Relaxed structures from a DFT study of a regular Ga-O bond near the interface of amorphous Al2O3 on amorphous InGaZn4O7

They can include metastable forms and reference structures, such as a clean host or a free molecule. Learned potentials proposed many of the starting structures, and made any amorphous part.

A reaction's end (Al52Ga11H2In11O155Zn44), relaxed in r2SCAN:
275
Lattice="11 0 0 0 11 0 0 0 25.5228" pbc="T T T"
O 2.166 0.317 0.006
Zn 3.553 4.388 0.048
Al 3.608 1.349 0.061
Zn 0.543 1.324 0.212
O 5.504 3.878 0.175
O 8.553 7.749 0.175
Al 10.673 4.572 0.355
Zn 2.235 6.967 0.388
Zn 10.508 7.898 0.442
Zn 5.081 8.633 0.395
Ga 6.637 0.5 0.521
O 6.998 9.73 0.586
In 7.557 5.813 0.668
O 3.2 8.838 0.799
Zn 8.613 2.304 1.433
O 2.987 5.596 1.444
O 6.011 7.194 1.44
O 3.948 1.871 1.717
O 10.419 1.557 1.844
O 6.867 1.37 2.127
O 7.756 3.987 2.07
O 10.849 4.469 2.146
O 0.875 7.598 2.085
In 7.75 8.452 2.123
In 5.692 3.197 2.28
Zn 4.455 6.517 2.387
Zn 1.352 5.696 2.59
O 8.71 6.606 2.571
Zn 2.359 8.894 2.645
Zn 10.734 10.895 2.808
O 9.546 9.368 2.95
O 1.68 10.679 3.049
Ga 3.053 0.952 3.072
Zn 0.339 2.773 3.171
O 4.869 4.879 3.33
Zn 10.484 7.681 3.52
In 8.955 4.82 3.639
O 3.803 7.908 3.629
O 6.957 9.585 3.652
O 2.162 2.434 3.818
O 4.41 10.983 3.834
Zn 6.316 0.62 3.854
O 5.475 2.514 4.395
Zn 5.27 8.961 4.448
O 1.956 5.465 4.451
Ga 8.656 10.021 4.598
O 10.21 3.369 4.71
In 3.431 3.845 4.683
O 10.295 0.166 4.795
Zn 5.735 5.772 4.83
O 0.938 8.373 4.828
O 9.97 6.303 5.046
Zn 2.616 7.299 5.084
Zn 1.029 10.32 5.243
O 7.68 0.446 5.346
O 7.567 5.034 5.261
O 6.356 7.396 5.577
Zn 4.331 0.546 5.712
In 0.39 4.823 5.759
O 8.93 8.642 5.789
Zn 9.45 1.594 5.891
Ga 8.132 6.87 5.908
O 4.656 4.682 6.101
O 2.473 0.262 6.181
In 6.464 3.266 6.165
O 5.1 9.777 6.208
In 10.765 7.938 6.58
O 1.866 3.595 6.655
O 3.283 7.739 6.835
Zn 6.679 10.812 6.915
Zn 1.552 1.67 7.019
O 5.438 1.478 7.062
O 8.218 2.501 7.101
Zn 5.366 8.177 7.257
O 0.611 6.176 7.434
O 0.793 9.516 7.396
Zn 2.849 9.616 7.404
O 10.73 1.513 7.573
O 8.77 6.895 7.723
Zn 4.705 5.141 7.984
O 6.272 4.061 8.202
Zn 2.379 6.808 8.235
O 6.813 9.651 8.448
Zn 9.694 2.888 8.508
Ga 2.009 3.848 8.521
O 5.627 6.782 8.542
Zn 4.244 1.167 8.576
Zn 0.089 10.861 8.587
Zn 6.956 2.333 8.739
Zn 7.328 5.641 8.841
O 2.596 2.135 8.885
Zn 10.285 5.736 8.944
O 3.932 10.271 8.894
O 3.143 5.138 9.134
In 8.396 8.51 9.129
O 8.825 4.503 9.327
O 0.425 4.015 9.406
O 9.572 10.136 9.646
O 5.682 1.386 9.939
O 2.427 7.737 9.87
O 8.502 2.07 9.986
Zn 5.797 10.273 10.099
O 1.3 10.941 10.133
O 10.477 7.149 10.264
O 7.567 7.105 10.422
Zn 5.561 7.303 10.4
In 2.936 9.623 10.672
Ga 8.662 0.42 10.775
In 2.138 1.699 10.97
Ga 8.433 3.678 11.066
Ga 1.126 7.291 11.057
Zn 3.49 5.102 11.226
O 6.622 3.918 11.348
Zn 0.433 4.446 11.348
O 4.857 8.885 11.273
Zn 10.885 10.026 11.317
Ga 5.436 2.479 11.386
O 7.276 10.459 11.392
O 3.738 3.19 11.525
Zn 9.015 6.987 11.735
O 3.474 0.328 11.845
O 10.153 0.734 11.765
O 9.615 4.925 11.831
O 4.956 6.156 11.93
O 1.73 5.796 12.046
O 1.216 8.843 12.037
O 0.877 2.786 12.216
O 9.389 8.735 12.617
O 8.473 2.571 12.829
Zn 6.491 5.324 12.758
Zn 4.712 7.832 12.984
Zn 7.618 9.506 13.023
O 5.659 1.633 13.126
Ga 10.272 2.084 13.076
Al 4.146 0.534 13.433
O 8.021 6.268 13.591
H 9.413 10.962 13.624
H 8.766 0.299 13.738
Zn 10.998 8.597 13.653
Zn 9.673 5.294 13.776
O 2.991 7.534 13.867
Zn 4.338 3.275 14.034
Al 1.996 6.067 14.003
Ga 7.142 2.443 14.094
O 6.305 8.278 14.124
Zn 1.643 2.657 14.164
O 2.755 4.44 14.222
O 0.201 6.678 14.2
O 0.246 1.218 14.338
O 6.213 4.09 14.325
O 4.196 9.968 14.333
O 3.263 1.657 14.362
O 10.476 3.708 14.379
O 7.111 10.573 14.665
O 1.197 9.608 14.841
Al 2.821 8.916 14.934
Al 7.573 7.307 14.982
Al 5.707 9.723 15.309
Al 0.351 0.013 15.54
O 7.777 1.863 15.753
O 9.041 7.852 15.834
Al 8.081 0.149 15.988
O 4.359 5.718 16.015
O 1.798 6.004 15.954
Al 0.167 6.717 16.034
O 9.702 10.448 16.004
Al 10.74 3.774 16.095
Al 2.963 4.458 16.126
Al 5.894 4.766 16.059
O 1.484 3.266 16.231
O 4.602 3.268 16.155
O 6.872 6.345 16.259
O 5.265 0.131 16.591
O 10.075 5.42 16.557
O 3.171 8.416 16.582
O 6.303 8.862 16.735
O 0.923 0.548 17.031
O 7.381 4.129 16.983
Al 9.734 8.972 16.98
Al 4.818 1.784 17.09
O 0.324 8.179 17.078
O 9.846 2.852 17.229
Al 3.522 6.498 17.422
Al 1.613 2.013 17.513
Al 7.951 2.515 17.516
Al 8.507 5.38 17.514
O 7.697 10.989 17.736
Al 6.417 7.451 17.837
Al 1.916 8.653 17.831
O 3.275 1.555 17.946
O 3.05 4.737 17.918
Al 6.041 10.232 18.006
O 6.15 2.31 18.201
O 5.026 6.538 18.457
O 7.781 6.6 18.594
O 2.429 7.205 18.636
O 9.465 9.42 18.682
O 2.195 10.043 18.838
O 1.081 2.947 18.91
O 8.775 1.889 19.083
Al 10.186 3.069 19.088
O 9.163 4.571 19.071
O 5.98 8.811 19.117
Al 8.915 0.128 19.243
Al 3.305 0.352 19.252
O 5.059 0.118 19.352
Al 2.497 4.185 19.475
Al 5.731 3.082 19.714
O 3.93 3.108 20.101
O 6.452 4.673 20.059
O 1.129 5.293 20.074
Al 5.19 5.913 20.103
Al 9.995 8.488 20.072
Al 8.191 5.605 20.154
O 0.722 8.405 20.154
O 10.659 0.247 20.269
Al 2.018 6.96 20.344
Al 1.166 10.142 20.427
O 9.353 6.968 20.483
O 3.56 5.577 20.647
Al 5.029 8.633 20.598
O 7.737 10.805 20.568
O 2.428 0.424 20.797
Al 6.083 0.336 20.878
O 10.519 3.027 20.934
O 3.297 8.335 20.996
O 5.889 2.062 21.151
O 5.843 7.143 21.212
Al 0.559 4.357 21.425
O 9.503 9.176 21.649
Al 10.728 1.429 21.67
O 5.291 9.973 21.688
Al 4.241 2.629 21.847
O 8.356 5.535 22.033
O 2.176 3.753 22.052
O 1.82 6.636 22.153
Al 9.017 7.285 22.201
Al 8.394 10.48 22.234
O 0.941 10.059 22.369
O 9.221 1.126 22.529
Al 3.271 5.33 22.519
Al 2.337 0.314 22.59
O 3.949 1.144 22.776
O 4.702 4.079 22.82
Al 2.959 8.066 22.768
O 1.05 1.61 22.942
O 6.826 0.318 23.015
O 10.775 4.801 22.97
O 7.621 7.927 23.019
Al 5.961 7.21 23.101
O 4.196 6.823 23.179
Al 8.944 4.57 23.349
O 10.424 7.486 23.29
O 7.54 3.37 23.408
Al 10.606 9.303 23.385
Al 5.058 10.562 23.406
O 3.244 9.844 23.507
Al 7.891 1.652 23.565
Al 0.808 6.349 23.672
Al 1.63 3.255 23.781
O 8.955 9.943 23.902
Al 6.026 4.207 24.008
O 2.264 5.082 24.099
O 5.744 8.86 24.112
O 6.523 5.869 24.222
O 1.925 7.861 24.245
Al 7.689 8.886 24.562
O 3.01 2.73 24.766
Al 2.111 9.567 25.031
O 5.037 0.412 25.101
O 0.383 3.151 25.117
O 9.064 4.725 25.133
O 0.286 9.539 25.1
O 8.016 1.471 25.291
O 0.33 6.139 25.438

A reaction's end (Al52Ga11H2In11O155Zn44), relaxed in r2SCAN:
275
Lattice="11 0 0 0 11 0 0 0 25.5228" pbc="T T T"
O 2.159 0.324 0.002
Zn 3.548 4.399 0.045
Al 3.6 1.356 0.06
Zn 0.53 1.324 0.206
O 5.504 3.897 0.181
O 8.533 7.742 0.183
Al 10.659 4.574 0.36
Zn 2.214 6.971 0.401
Zn 10.492 7.896 0.416
Zn 5.067 8.635 0.404
Ga 6.63 0.501 0.526
O 6.987 9.731 0.601
In 7.534 5.807 0.666
O 3.191 8.844 0.811
Zn 8.608 2.306 1.437
O 2.978 5.593 1.447
O 6.005 7.189 1.45
O 3.937 1.875 1.717
O 10.41 1.551 1.849
O 6.861 1.372 2.134
O 7.747 3.99 2.074
O 0.874 7.578 2.058
In 7.738 8.448 2.133
O 10.837 4.463 2.155
In 5.681 3.19 2.283
Zn 4.447 6.506 2.386
Zn 1.354 5.68 2.603
O 8.723 6.612 2.599
Zn 2.332 8.878 2.657
Zn 10.712 10.889 2.819
O 9.528 9.36 2.966
O 1.663 10.674 3.047
Ga 3.04 0.941 3.062
Zn 0.341 2.76 3.171
O 4.857 4.865 3.332
Zn 10.461 7.647 3.467
In 8.964 4.799 3.636
O 3.792 7.892 3.626
O 6.948 9.574 3.671
Zn 6.313 0.604 3.849
O 2.158 2.422 3.825
O 4.405 10.973 3.815
O 5.452 2.499 4.411
Zn 5.242 8.963 4.432
O 1.955 5.425 4.463
Ga 8.646 9.998 4.628
O 10.212 3.341 4.721
In 3.443 3.817 4.699
O 0.94 8.329 4.749
O 10.279 0.14 4.812
Zn 5.73 5.755 4.824
O 9.976 6.264 5.056
Zn 2.614 7.265 5.08
O 7.558 4.998 5.245
Zn 1.029 10.281 5.226
O 7.665 0.442 5.354
O 6.355 7.379 5.564
Zn 4.315 0.577 5.686
In 0.405 4.772 5.784
O 8.914 8.616 5.832
Zn 9.436 1.588 5.893
Ga 8.124 6.818 5.888
O 4.67 4.669 6.114
O 2.468 0.261 6.155
In 6.452 3.247 6.192
O 5.042 9.77 6.194
In 10.784 7.868 6.507
O 1.896 3.57 6.705
O 3.28 7.694 6.832
Zn 6.611 10.845 6.9
Zn 1.562 1.654 7.018
O 5.378 1.492 7.074
O 8.213 2.486 7.133
Zn 5.335 8.155 7.224
O 0.837 9.453 7.259
O 0.628 6.148 7.436
Zn 2.904 9.614 7.367
O 10.73 1.505 7.559
O 8.751 6.789 7.691
Zn 4.727 5.159 7.99
O 6.287 4.061 8.235
Zn 2.393 6.765 8.247
O 6.756 9.694 8.422
Zn 0.07 10.771 8.403
Zn 9.728 2.893 8.52
O 5.647 6.799 8.537
Zn 4.227 1.163 8.638
Ga 2.036 3.786 8.589
Zn 7.004 2.361 8.796
Zn 7.362 5.586 8.883
In 8.283 8.45 8.933
O 3.958 10.253 8.881
O 2.533 2.051 8.973
Zn 10.339 5.715 8.979
O 3.185 5.075 9.16
O 0.444 4.001 9.44
O 8.883 4.48 9.395
O 9.54 10.024 9.419
O 2.575 7.616 9.918
O 1.268 10.646 9.933
O 5.708 1.408 9.951
O 8.578 2.051 10.022
Zn 5.838 10.303 10.126
O 10.595 7.163 10.248
O 7.601 7.091 10.352
Zn 5.584 7.321 10.398
Ga 8.755 0.319 10.57
In 2.989 9.562 10.651
In 1.741 1.414 10.914
Ga 1.235 7.217 11.087
Zn 10.794 9.651 11.058
Ga 8.588 3.639 11.161
Zn 3.552 5.137 11.242
O 4.921 8.928 11.277
O 7.391 10.453 11.339
Ga 5.522 2.497 11.413
O 6.788 3.873 11.42
Zn 0.492 4.38 11.429
O 10.355 0.573 11.492
Zn 9.043 6.986 11.63
O 3.336 0.342 11.806
O 3.961 3.341 11.784
O 9.687 4.972 11.896
O 5.028 6.207 11.945
O 1.28 8.806 12.009
O 1.78 5.77 12.118
O 0.931 2.727 12.186
O 9.473 8.694 12.512
Zn 6.532 5.31 12.771
O 8.628 2.526 13.013
Zn 4.775 7.879 13.002
O 5.699 1.536 13.088
Zn 7.777 9.654 13.06
Ga 9.884 1.12 13.167
Al 4.091 0.587 13.371
O 7.991 6.35 13.595
Zn 0.059 8.679 13.614
H 9.149 10.848 13.685
Zn 4.266 3.363 13.835
Zn 9.735 5.62 13.772
O 3.035 7.593 13.885
Zn 1.588 2.661 14.032
Ga 7.101 2.371 14.116
H 9.785 3.324 14.084
Al 2.062 6.123 14.062
O 6.335 8.39 14.108
O 3.24 1.721 14.319
O 6.215 4.053 14.31
O 2.689 4.464 14.276
O 0.276 6.773 14.283
O 4.2 10.043 14.303
O 0.137 1.381 14.447
O 10.371 3.975 14.524
O 7.132 10.665 14.681
O 1.212 9.731 14.786
Al 2.834 9.009 14.916
Al 7.533 7.38 14.992
Al 5.713 9.802 15.285
Al 0.354 0.082 15.576
O 7.785 1.904 15.805
O 8.998 7.929 15.842
Al 8.09 0.191 16.025
Al 5.898 4.772 16.03
O 4.356 5.713 16.004
O 1.87 6.076 16.039
O 4.605 3.277 16.147
Al 3.018 4.402 16.133
Al 0.254 6.787 16.117
O 9.718 10.516 16.062
Al 10.788 3.885 16.232
O 6.828 6.386 16.237
O 1.476 3.299 16.254
O 5.262 0.171 16.593
O 3.159 8.52 16.564
O 10.148 5.53 16.692
O 6.264 8.893 16.714
O 7.399 4.188 16.982
Al 9.719 9.018 16.995
O 0.961 0.573 17.061
Al 4.824 1.817 17.096
O 0.338 8.282 17.077
O 9.841 2.924 17.268
Al 3.465 6.479 17.394
Al 1.624 2.05 17.537
Al 7.945 2.576 17.536
Al 8.525 5.419 17.559
Al 6.375 7.464 17.805
Al 1.942 8.719 17.831
O 7.682 10.977 17.76
O 3.055 4.72 17.933
O 3.285 1.596 17.969
Al 6.018 10.244 17.997
O 6.155 2.355 18.212
O 4.983 6.558 18.438
O 7.742 6.627 18.599
O 2.404 7.237 18.617
O 9.462 9.438 18.704
O 1.069 2.966 18.938
O 2.207 10.077 18.875
O 8.77 1.898 19.084
Al 10.169 3.087 19.126
O 9.131 4.588 19.117
O 5.945 8.825 19.104
Al 8.896 0.137 19.251
Al 3.307 0.397 19.278
O 5.059 0.147 19.359
Al 2.496 4.202 19.501
Al 5.721 3.101 19.731
O 3.923 3.11 20.128
O 6.426 4.698 20.072
O 1.111 5.317 20.074
Al 5.164 5.939 20.081
Al 9.989 8.511 20.092
Al 8.149 5.639 20.174
O 0.715 8.427 20.175
O 10.656 0.266 20.288
Al 2.001 6.986 20.335
Al 1.165 10.166 20.445
O 9.324 6.997 20.492
O 3.542 5.586 20.641
Al 5.013 8.65 20.593
O 7.734 10.813 20.588
O 2.425 0.455 20.823
Al 6.08 0.345 20.879
O 10.501 3.043 20.961
O 3.285 8.346 20.998
O 5.894 2.073 21.165
O 5.828 7.157 21.204
Al 0.542 4.382 21.429
Al 10.722 1.441 21.688
O 9.506 9.195 21.674
O 5.282 9.985 21.692
Al 4.249 2.629 21.864
O 8.339 5.557 22.048
O 2.152 3.774 22.053
O 1.807 6.649 22.154
Al 9.007 7.302 22.214
Al 8.384 10.489 22.254
O 0.938 10.075 22.387
O 9.216 1.134 22.55
Al 3.257 5.341 22.516
Al 2.331 0.328 22.611
O 3.949 1.151 22.801
O 4.688 4.087 22.829
Al 2.947 8.074 22.77
O 6.819 0.323 23.033
O 1.043 1.623 22.961
O 10.759 4.821 22.976
O 7.606 7.948 23.018
Al 5.949 7.221 23.095
O 4.185 6.831 23.175
O 10.413 7.499 23.307
O 7.528 3.381 23.411
Al 8.933 4.582 23.353
Al 10.597 9.319 23.392
Al 5.051 10.567 23.413
O 3.24 9.848 23.515
Al 7.88 1.664 23.574
Al 0.799 6.357 23.675
Al 1.621 3.269 23.785
O 8.944 9.949 23.924
Al 6.016 4.22 24.008
O 2.255 5.092 24.102
O 5.733 8.864 24.123
O 6.51 5.883 24.22
O 1.917 7.865 24.253
Al 7.674 8.89 24.572
O 3.002 2.742 24.771
Al 2.106 9.57 25.038
O 5.03 0.415 25.112
O 0.373 3.157 25.123
O 9.049 4.726 25.14
O 0.279 9.546 25.109
O 8.003 1.481 25.3
O 0.315 6.135 25.437

A reaction's end (Al52Ga11H2In11O155Zn44), relaxed in r2SCAN:
275
Lattice="11 0 0 0 11 0 0 0 25.5228" pbc="T T T"
O 2.169 0.327 0.015
Al 3.612 1.359 0.071
Zn 3.556 4.398 0.058
Zn 0.546 1.334 0.222
O 5.507 3.888 0.184
O 8.556 7.759 0.184
Al 10.677 4.582 0.364
Zn 2.239 6.977 0.398
Zn 5.084 8.643 0.404
Ga 6.64 0.51 0.53
Zn 10.512 7.908 0.451
O 7.002 9.74 0.595
In 7.56 5.823 0.677
O 3.203 8.848 0.809
Zn 8.616 2.314 1.442
O 6.014 7.204 1.449
O 2.99 5.606 1.454
O 3.951 1.881 1.726
O 10.422 1.567 1.854
O 6.87 1.38 2.136
O 7.759 3.998 2.079
O 0.878 7.608 2.094
In 7.753 8.462 2.133
O 10.852 4.479 2.155
In 5.695 3.207 2.289
Zn 4.458 6.527 2.396
Zn 1.355 5.706 2.6
O 8.713 6.616 2.58
Zn 2.362 8.905 2.655
Zn 10.737 10.905 2.818
O 9.549 9.378 2.96
Ga 3.056 0.962 3.081
O 1.683 10.689 3.059
Zn 0.342 2.784 3.18
O 4.872 4.889 3.339
Zn 10.487 7.691 3.53
In 8.958 4.831 3.649
O 3.806 7.919 3.638
O 6.96 9.595 3.662
O 2.165 2.445 3.826
O 4.413 10.993 3.844
Zn 6.319 0.63 3.864
O 5.477 2.524 4.405
O 1.959 5.476 4.46
Zn 5.273 8.971 4.457
Ga 8.659 10.031 4.607
O 10.213 3.38 4.719
In 3.434 3.856 4.692
O 10.298 0.176 4.805
Zn 5.738 5.783 4.839
O 0.941 8.383 4.838
O 9.973 6.313 5.055
Zn 2.619 7.31 5.094
O 7.57 5.045 5.271
Zn 1.032 10.331 5.253
O 7.683 0.456 5.355
O 6.359 7.406 5.587
Zn 4.334 0.557 5.721
In 0.393 4.834 5.769
O 8.933 8.652 5.8
Zn 9.453 1.604 5.901
Ga 8.135 6.88 5.918
O 4.659 4.693 6.11
O 2.476 0.273 6.191
In 6.467 3.277 6.174
O 5.102 9.788 6.218
In 10.768 7.949 6.59
O 1.868 3.606 6.665
O 3.285 7.749 6.845
Zn 6.682 10.822 6.925
Zn 1.554 1.68 7.03
O 5.441 1.489 7.072
O 8.221 2.511 7.11
Zn 5.368 8.187 7.266
O 0.613 6.186 7.444
O 0.796 9.527 7.406
Zn 2.851 9.627 7.414
O 10.732 1.523 7.584
O 8.773 6.905 7.732
Zn 4.708 5.152 7.994
O 6.275 4.071 8.211
Zn 2.382 6.819 8.245
Zn 9.696 2.898 8.517
Ga 2.012 3.859 8.53
O 6.815 9.662 8.459
Zn 4.246 1.176 8.586
O 5.63 6.793 8.552
Zn 0.092 10.87 8.599
Zn 6.957 2.342 8.747
O 2.598 2.145 8.894
Zn 7.331 5.651 8.85
O 3.934 10.281 8.904
Zn 10.288 5.746 8.955
O 3.146 5.148 9.143
In 8.399 8.521 9.139
O 8.827 4.513 9.336
O 0.428 4.025 9.416
O 9.574 10.146 9.657
O 5.684 1.396 9.949
O 2.429 7.747 9.881
O 8.502 2.08 9.995
Zn 5.799 10.283 10.11
O 1.302 10.951 10.144
O 10.479 7.159 10.275
O 7.57 7.115 10.432
Zn 5.564 7.313 10.41
In 2.938 9.633 10.682
Ga 8.664 0.43 10.783
In 2.142 1.709 10.98
Ga 8.436 3.689 11.075
Ga 1.127 7.301 11.068
Zn 3.493 5.113 11.235
O 4.86 8.895 11.282
Zn 10.887 10.038 11.332
Ga 5.438 2.49 11.396
O 6.624 3.929 11.357
Zn 0.436 4.456 11.357
O 7.278 10.47 11.403
O 3.741 3.2 11.534
Zn 9.017 6.998 11.746
O 10.153 0.747 11.774
O 9.618 4.935 11.84
O 3.477 0.338 11.856
O 4.959 6.167 11.939
O 1.219 8.854 12.048
O 1.733 5.806 12.056
O 0.881 2.796 12.226
O 9.392 8.748 12.629
O 8.476 2.583 12.839
Zn 6.494 5.335 12.767
Zn 4.715 7.842 12.994
Zn 7.622 9.517 13.034
O 5.661 1.645 13.136
Ga 10.275 2.094 13.086
Al 4.149 0.543 13.443
O 8.025 6.278 13.6
H 8.759 0.333 13.716
Zn 0.002 8.607 13.664
H 9.408 10.985 13.688
Zn 9.676 5.302 13.785
O 2.994 7.542 13.876
Zn 4.341 3.284 14.044
Al 1.998 6.077 14.012
Ga 7.144 2.456 14.103
O 6.308 8.286 14.134
Zn 1.647 2.667 14.173
O 2.759 4.449 14.231
O 0.203 6.688 14.208
O 0.251 1.225 14.346
O 6.216 4.102 14.334
O 4.199 9.977 14.343
O 3.266 1.666 14.373
O 10.479 3.716 14.389
O 7.113 10.582 14.673
Al 2.826 8.924 14.945
O 1.202 9.617 14.852
Al 7.576 7.316 14.991
Al 5.71 9.731 15.319
Al 0.358 0.023 15.551
O 7.78 1.873 15.761
O 9.046 7.861 15.843
Al 8.085 0.159 15.992
O 4.362 5.729 16.025
O 1.8 6.013 15.962
Al 0.169 6.727 16.043
O 9.707 10.457 16.009
Al 10.743 3.783 16.105
Al 2.965 4.469 16.136
Al 5.897 4.776 16.069
O 1.487 3.276 16.241
O 4.605 3.277 16.164
O 6.877 6.354 16.27
O 5.268 0.14 16.601
O 10.078 5.429 16.566
O 3.175 8.424 16.592
O 6.308 8.871 16.744
O 0.925 0.558 17.042
O 7.383 4.137 16.993
Al 9.737 8.982 16.989
Al 4.821 1.793 17.099
O 0.327 8.188 17.087
O 9.849 2.86 17.238
Al 3.527 6.508 17.433
Al 1.616 2.023 17.523
Al 7.954 2.522 17.525
Al 8.509 5.39 17.523
O 7.702 0 17.743
Al 6.421 7.461 17.847
Al 1.919 8.662 17.841
O 3.053 4.747 17.927
O 3.278 1.565 17.956
Al 6.046 10.242 18.015
O 6.153 2.319 18.211
O 5.03 6.549 18.467
O 7.785 6.61 18.604
O 2.432 7.215 18.645
O 9.469 9.43 18.69
O 2.199 10.053 18.847
O 1.084 2.957 18.92
O 8.778 1.899 19.093
Al 10.189 3.079 19.097
O 9.166 4.58 19.08
O 5.986 8.821 19.126
Al 8.919 0.138 19.252
Al 3.309 0.361 19.26
O 5.063 0.127 19.361
Al 2.5 4.195 19.484
Al 5.735 3.091 19.723
O 3.934 3.118 20.11
O 6.455 4.683 20.068
O 1.133 5.303 20.083
Al 5.194 5.922 20.113
Al 9.998 8.498 20.081
Al 8.195 5.615 20.163
O 0.726 8.415 20.162
O 10.662 0.257 20.278
Al 2.022 6.97 20.354
Al 1.169 10.152 20.436
O 9.358 6.978 20.492
Al 5.033 8.643 20.607
O 7.74 10.815 20.576
O 3.563 5.587 20.657
O 2.431 0.433 20.805
Al 6.087 0.345 20.887
O 10.522 3.037 20.943
O 3.301 8.345 21.005
O 5.893 2.072 21.16
O 5.847 7.153 21.222
Al 0.562 4.367 21.434
Al 10.732 1.439 21.679
O 9.507 9.186 21.658
O 5.294 9.983 21.697
Al 4.244 2.639 21.856
O 8.359 5.545 22.042
O 2.179 3.763 22.061
O 1.823 6.646 22.163
Al 9.021 7.296 22.21
Al 8.397 10.49 22.242
O 0.944 10.069 22.378
O 9.225 1.136 22.538
Al 3.275 5.34 22.528
Al 2.34 0.324 22.598
O 3.952 1.154 22.785
O 4.706 4.089 22.829
Al 2.963 8.076 22.777
O 6.83 0.328 23.024
O 1.054 1.62 22.951
O 10.779 4.812 22.979
O 7.625 7.937 23.029
Al 5.965 7.219 23.111
O 4.199 6.833 23.189
O 10.428 7.496 23.3
O 7.543 3.38 23.417
Al 8.947 4.58 23.358
Al 10.61 9.314 23.394
Al 5.061 10.572 23.415
O 3.248 9.854 23.517
Al 7.895 1.662 23.574
Al 0.811 6.359 23.681
Al 1.634 3.265 23.79
O 8.959 9.953 23.911
Al 6.03 4.217 24.017
O 2.267 5.092 24.108
O 5.748 8.87 24.121
O 6.527 5.879 24.232
O 1.929 7.871 24.255
Al 7.693 8.896 24.572
O 3.013 2.74 24.776
Al 2.115 9.577 25.04
O 5.04 0.423 25.11
O 0.386 3.161 25.126
O 9.068 4.735 25.142
O 0.289 9.549 25.109
O 8.02 1.481 25.3
O 0.334 6.149 25.448
